Relaxed structures: R-3m Sb2Te3(0001) on R3m GeTe(11-20)

5 cells of Sb2Te3(0001) on 3 of GeTe(11-20), with [1-210] along [1-10-1]; the film is strained by +3.1% and −5.0% in the plane and +1.2% along its normal. The learned potential PET-MAD placed the film on the substrate, for up to three pairs of terminations. DFT then relaxed up to 6 Å on each side of the interface, with the rest of the substrate held and the rest of the film rigid, and the same atoms of each slab alone.

The strained slab of R-3m Sb2Te3(0001) alone (30 Sb and 45 Te atoms), relaxed in r2SCAN+rVV10:
75
Lattice="4.3195 0 0 0.843 18.0058 0 0 0 43.2" pbc="T T F"
Te 2.688 1.502 7.411
Te 0.264 5.103 7.411
Te 2.161 8.704 7.411
Te 4.057 12.305 7.411
Te 1.634 15.906 7.411
Sb 0.57 0.323 9.116
Sb 2.467 3.924 9.116
Sb 4.363 7.525 9.116
Sb 1.94 11.126 9.116
Sb 3.836 14.727 9.116
Te 0.307 2.76 11.108
Te 2.204 6.361 11.108
Te 4.1 9.962 11.108
Te 1.677 13.563 11.108
Te 3.574 17.164 11.108
Sb 2.44 1.606 13.093
Sb 4.336 5.207 13.093
Sb 1.913 8.808 13.093
Sb 3.809 12.409 13.093
Sb 1.386 16.011 13.093
Te 0.35 0.412 14.807
Te 2.247 4.013 14.807
Te 4.143 7.615 14.807
Te 1.72 11.216 14.807
Te 3.616 14.817 14.807
Te 0.316 2.751 17.895
Te 2.212 6.352 17.895
Te 4.109 9.953 17.895
Te 1.685 13.554 17.895
Te 3.582 17.155 17.895
Sb 2.53 1.566 19.607
Sb 4.426 5.167 19.607
Sb 2.003 8.768 19.607
Sb 3.9 12.37 19.607
Sb 1.476 15.971 19.607
Te 0.415 0.383 21.599
Te 2.312 3.984 21.599
Te 4.208 7.586 21.599
Te 1.785 11.187 21.599
Te 3.681 14.788 21.599
Sb 0.192 2.806 23.594
Sb 2.088 6.407 23.594
Sb 3.985 10.009 23.594
Sb 1.562 13.61 23.594
Sb 3.458 17.211 23.594
Te 2.422 1.613 25.308
Te 4.319 5.214 25.308
Te 1.896 8.815 25.308
Te 3.792 12.416 25.308
Te 1.369 16.017 25.308
Te 0.491 0.35 28.395
Te 2.388 3.951 28.395
Te 4.284 7.552 28.395
Te 1.861 11.153 28.395
Te 3.757 14.755 28.395
Sb 0.282 2.766 30.107
Sb 2.179 6.368 30.107
Sb 4.075 9.969 30.107
Sb 1.652 13.57 30.107
Sb 3.548 17.171 30.107
Te 2.426 1.606 32.091
Te 4.323 5.208 32.091
Te 1.899 8.809 32.091
Te 3.796 12.41 32.091
Te 1.373 16.011 32.091
Sb 0.261 0.446 34.084
Sb 2.157 4.047 34.084
Sb 4.053 7.649 34.084
Sb 1.63 11.25 34.084
Sb 3.527 14.851 34.084
Te 4.365 2.865 35.789
Te 1.942 6.467 35.789
Te 3.838 10.068 35.789
Te 1.415 13.669 35.789
Te 3.312 17.27 35.789
